Relaxed surfaces of FeAl2B2 (P4/mbm)

Miller indices refer to the conventional cell with roughly a = 5.5 Å, c = 3.2 Å. A slab's termination, or an adsorbate's site, needn't be the most stable one. Unless it was free, the lattice is the bulk crystal's, which may come from another functional.

A (201) slab (16 Al, 16 B and 8 Fe atoms, net moment 3.7 μB), relaxed in RPBE:
40
Lattice="5.565 0 0 0 8.4528 0 0 0 21.3369" pbc="T T F"
B 3.568 2.689 7.157
B 4.78 6.915 7.157
Al 3.793 0.527 7.261
Al 4.555 4.754 7.261
B 2.078 2.109 7.624
Fe 5.508 2.429 7.631
B 0.704 6.335 7.624
Fe 2.84 6.655 7.631
Al 1.059 0.112 7.739
Al 1.724 4.339 7.739
B 4.962 0.97 9.167
B 3.386 5.197 9.167
Al 3.791 2.927 9.4
Al 4.557 7.153 9.4
Fe 2.811 0.57 9.668
Fe 5.537 4.796 9.668
Al 1.038 2.446 9.866
Al 1.744 6.672 9.866
B 0.627 0.175 10.047
B 2.156 4.401 10.047
B 4.939 3.345 11.29
B 3.409 7.571 11.29
Al 4.527 1.074 11.471
Al 3.821 5.3 11.471
Fe 2.755 2.95 11.669
Fe 0.028 7.177 11.669
Al 1.774 0.593 11.937
Al 1.008 4.819 11.937
B 0.603 2.549 12.17
B 2.179 6.776 12.17
Al 4.506 3.407 13.598
Al 3.841 7.634 13.598
Fe 0.057 1.091 13.706
B 3.487 1.411 13.713
Fe 2.725 5.318 13.706
B 4.861 5.637 13.713
Al 1.772 2.992 14.076
Al 1.01 7.219 14.076
B 1.997 0.831 14.18
B 0.785 5.057 14.18

A (201) slab with H added as an adsorbate (16 Al, 16 B, 8 Fe and 1 H atoms, net moment 3.7 μB), relaxed in RPBE with the first 20 atoms held:
41
Lattice="5.565 0 0 0 8.4528 0 0 0 21.3369" pbc="T T F"
B 3.568 2.689 5.907
B 4.78 6.915 5.907
Al 3.793 0.527 6.011
Al 4.555 4.754 6.011
B 2.078 2.109 6.374
Fe 5.508 2.429 6.381
B 0.704 6.335 6.374
Fe 2.84 6.655 6.381
Al 1.059 0.112 6.489
Al 1.724 4.339 6.489
B 4.962 0.97 7.917
B 3.386 5.197 7.917
Al 3.791 2.927 8.15
Al 4.557 7.153 8.15
Fe 2.811 0.57 8.418
Fe 5.537 4.796 8.418
Al 1.038 2.446 8.616
Al 1.744 6.672 8.616
B 0.627 0.175 8.797
B 2.156 4.401 8.797
B 4.945 3.35 10.038
B 3.399 7.566 10.032
Al 4.526 1.066 10.219
Al 3.83 5.303 10.22
Fe 2.751 2.967 10.405
Fe 0.025 7.141 10.415
Al 1.769 0.581 10.68
Al 0.992 4.826 10.764
B 0.598 2.544 10.919
B 2.174 6.756 10.915
Al 4.506 3.395 12.348
Al 3.851 7.617 12.325
Fe 0.065 1.078 12.441
B 4.877 5.653 12.361
B 3.51 1.377 12.49
Fe 2.762 5.296 12.452
Al 1.799 2.982 12.797
Al 1.014 7.163 12.805
B 2 0.819 12.922
B 0.691 5.006 13.238
H 0.448 4.615 14.371

A (201) slab with H added as an adsorbate (16 Al, 16 B, 8 Fe and 1 H atoms, net moment 2.6 μB), relaxed in RPBE with the first 20 atoms held:
41
Lattice="5.565 0 0 0 8.4528 0 0 0 21.3369" pbc="T T F"
B 3.568 2.689 5.907
B 4.78 6.915 5.907
Al 3.793 0.527 6.011
Al 4.555 4.754 6.011
B 2.078 2.109 6.374
Fe 5.508 2.429 6.381
B 0.704 6.335 6.374
Fe 2.84 6.655 6.381
Al 1.059 0.112 6.489
Al 1.724 4.339 6.489
B 4.962 0.97 7.917
B 3.386 5.197 7.917
Al 3.791 2.927 8.15
Al 4.557 7.153 8.15
Fe 2.811 0.57 8.418
Fe 5.537 4.796 8.418
Al 1.038 2.446 8.616
Al 1.744 6.672 8.616
B 0.627 0.175 8.797
B 2.156 4.401 8.797
B 4.941 3.347 10.04
B 3.399 7.578 10.03
Al 4.541 1.078 10.225
Al 3.816 5.3 10.221
Fe 2.763 2.933 10.429
Fe 0.015 7.173 10.436
Al 1.76 0.591 10.66
Al 1.017 4.819 10.69
B 0.609 2.56 10.925
B 2.178 6.778 10.91
B 3.477 1.495 12.315
Al 4.53 3.449 12.344
Al 3.827 7.668 12.34
B 4.879 5.684 12.397
Fe 0.077 1.026 12.48
Fe 2.726 5.367 12.471
Al 1.771 3.036 12.843
Al 1.016 7.244 12.804
B 2.047 0.889 12.868
B 0.781 5.097 12.927
H 5.148 0.049 13.69

A (201) slab with O added as an adsorbate (16 Al, 16 B, 8 Fe and 1 O atoms, net moment 3.9 μB), relaxed in RPBE with the first 20 atoms held:
41
Lattice="5.565 0 0 0 8.4528 0 0 0 21.3369" pbc="T T F"
B 3.568 2.689 5.907
B 4.78 6.915 5.907
Al 3.793 0.527 6.011
Al 4.555 4.754 6.011
B 2.078 2.109 6.374
Fe 5.508 2.429 6.381
B 0.704 6.335 6.374
Fe 2.84 6.655 6.381
Al 1.059 0.112 6.489
Al 1.724 4.339 6.489
B 4.962 0.97 7.917
B 3.386 5.197 7.917
Al 3.791 2.927 8.15
Al 4.557 7.153 8.15
Fe 2.811 0.57 8.418
Fe 5.537 4.796 8.418
Al 1.038 2.446 8.616
Al 1.744 6.672 8.616
B 0.627 0.175 8.797
B 2.156 4.401 8.797
B 3.396 7.577 10.015
B 4.928 3.333 10.075
Al 4.526 1.065 10.218
Al 3.832 5.296 10.204
Fe 2.758 2.962 10.409
Fe 0.03 7.16 10.418
Al 1.774 0.584 10.668
Al 1 4.821 10.724
B 2.181 6.763 10.894
B 0.59 2.535 10.959
B 4.921 5.721 12.232
Al 3.846 7.609 12.31
Fe 0.069 0.992 12.412
Fe 2.772 5.294 12.402
B 3.551 1.356 12.54
Al 4.533 3.415 12.53
Al 1.05 7.162 12.801
B 2.019 0.792 12.915
Al 1.824 2.945 12.886
B 0.742 5.007 13.037
O 0.398 3.796 13.791

A (201) slab with CO added as an adsorbate (16 Al, 16 B, 1 C, 8 Fe and 1 O atoms, net moment 3.6 μB), relaxed in RPBE with the first 20 atoms held:
42
Lattice="5.565 0 0 0 8.4528 0 0 0 21.3369" pbc="T T F"
B 3.568 2.689 5.907
B 4.78 6.915 5.907
Al 3.793 0.527 6.011
Al 4.555 4.754 6.011
B 2.078 2.109 6.374
Fe 5.508 2.429 6.381
B 0.704 6.335 6.374
Fe 2.84 6.655 6.381
Al 1.059 0.112 6.489
Al 1.724 4.339 6.489
B 4.962 0.97 7.917
B 3.386 5.197 7.917
Al 3.791 2.927 8.15
Al 4.557 7.153 8.15
Fe 2.811 0.57 8.418
Fe 5.537 4.796 8.418
Al 1.038 2.446 8.616
Al 1.744 6.672 8.616
B 0.627 0.175 8.797
B 2.156 4.401 8.797
B 4.931 3.36 10.042
B 3.412 7.591 10.034
Al 4.545 1.091 10.226
Al 3.808 5.314 10.218
Fe 2.765 2.94 10.429
Fe 0.012 7.184 10.434
Al 1.759 0.61 10.663
Al 1.019 4.835 10.682
B 0.606 2.58 10.932
B 2.174 6.798 10.913
B 3.426 1.514 12.292
Al 4.509 3.482 12.328
Al 3.818 7.697 12.335
B 4.895 5.714 12.399
Fe 2.739 5.37 12.503
Fe 0.022 1.15 12.659
Al 1.779 3.053 12.822
Al 1.02 7.28 12.785
B 2.038 0.88 12.895
B 0.795 5.134 12.919
C 5.202 1.06 14.39
O 4.963 1.048 15.532

A (201) slab with OH added as an adsorbate (16 Al, 16 B, 8 Fe, 1 H and 1 O atoms, net moment 3.8 μB), relaxed in RPBE with the first 20 atoms held:
42
Lattice="5.565 0 0 0 8.4528 0 0 0 21.3369" pbc="T T F"
B 3.568 2.689 5.907
B 4.78 6.915 5.907
Al 3.793 0.527 6.011
Al 4.555 4.754 6.011
B 2.078 2.109 6.374
Fe 5.508 2.429 6.381
B 0.704 6.335 6.374
Fe 2.84 6.655 6.381
Al 1.059 0.112 6.489
Al 1.724 4.339 6.489
B 4.962 0.97 7.917
B 3.386 5.197 7.917
Al 3.791 2.927 8.15
Al 4.557 7.153 8.15
Fe 2.811 0.57 8.418
Fe 5.537 4.796 8.418
Al 1.038 2.446 8.616
Al 1.744 6.672 8.616
B 0.627 0.175 8.797
B 2.156 4.401 8.797
B 4.955 3.357 10.009
B 3.402 7.566 10.063
Al 4.535 1.071 10.209
Al 3.813 5.3 10.214
Fe 2.76 2.948 10.407
Fe 5.564 7.186 10.495
Al 1.77 0.584 10.688
Al 1.01 4.823 10.67
B 0.615 2.556 10.907
B 2.171 6.781 10.941
B 3.498 1.499 12.271
Al 4.53 3.457 12.31
B 4.915 5.684 12.289
Fe 0.079 1.187 12.397
Fe 2.747 5.311 12.485
Al 3.797 7.673 12.505
Al 1.792 2.988 12.817
B 2.119 0.817 12.912
B 0.798 5.106 12.874
Al 1.042 7.284 12.931
O 5.089 7.935 13.977
H 5.05 0.092 14.73

A (201) slab with OH added as an adsorbate (16 Al, 16 B, 8 Fe, 1 H and 1 O atoms, net moment 3.4 μB), relaxed in RPBE with the first 20 atoms held:
42
Lattice="5.565 0 0 0 8.4528 0 0 0 21.3369" pbc="T T F"
B 3.568 2.689 5.907
B 4.78 6.915 5.907
Al 3.793 0.527 6.011
Al 4.555 4.754 6.011
B 2.078 2.109 6.374
Fe 5.508 2.429 6.381
B 0.704 6.335 6.374
Fe 2.84 6.655 6.381
Al 1.059 0.112 6.489
Al 1.724 4.339 6.489
B 4.962 0.97 7.917
B 3.386 5.197 7.917
Al 3.791 2.927 8.15
Al 4.557 7.153 8.15
Fe 2.811 0.57 8.418
Fe 5.537 4.796 8.418
Al 1.038 2.446 8.616
Al 1.744 6.672 8.616
B 0.627 0.175 8.797
B 2.156 4.401 8.797
B 4.949 3.348 10.016
B 3.406 7.572 10.033
Al 4.526 1.069 10.213
Al 3.835 5.304 10.207
Fe 2.73 2.965 10.396
Fe 0.044 7.15 10.426
Al 1.773 0.587 10.683
Al 0.996 4.821 10.772
B 0.598 2.555 10.947
B 2.185 6.763 10.913
Al 4.429 3.368 12.237
Al 3.881 7.604 12.328
Fe 0.059 1.079 12.423
Fe 2.779 5.324 12.429
B 4.908 5.616 12.435
B 3.513 1.357 12.525
Al 1.037 7.208 12.809
B 1.994 0.819 12.933
Al 1.786 2.966 12.89
B 0.802 5.068 13.171
O 0.886 4.094 14.342
H 0.02 3.844 14.733
